Relaxed surfaces of Pd5Au2O8 (Immm)

Miller indices refer to the conventional cell with roughly a = 23.8 Å, b = 3.1 Å, c = 5.3 Å. A slab's termination, or an adsorbate's site, needn't be the most stable one. Unless it was free, the lattice is the bulk crystal's, which may come from another functional.

A (100) slab (2 Au, 8 O and 5 Pd atoms), relaxed in r2SCAN:
15
Lattice="3.0651 0 0 0 5.3444 0 0 0 23.3808" pbc="T T F"
O 0 1.361 7.142
O 0 3.983 7.142
Au 1.533 2.672 7.214
Pd 0 0 8.613
O 0 1.336 10.16
Pd 1.533 2.672 10.187
O 0 4.009 10.16
Pd 0 0 11.69
O 0 1.336 13.221
Pd 1.533 2.672 13.194
O 0 4.009 13.221
Pd 0 0 14.768
O 0 1.361 16.239
Au 1.533 2.672 16.167
O 0 3.983 16.239
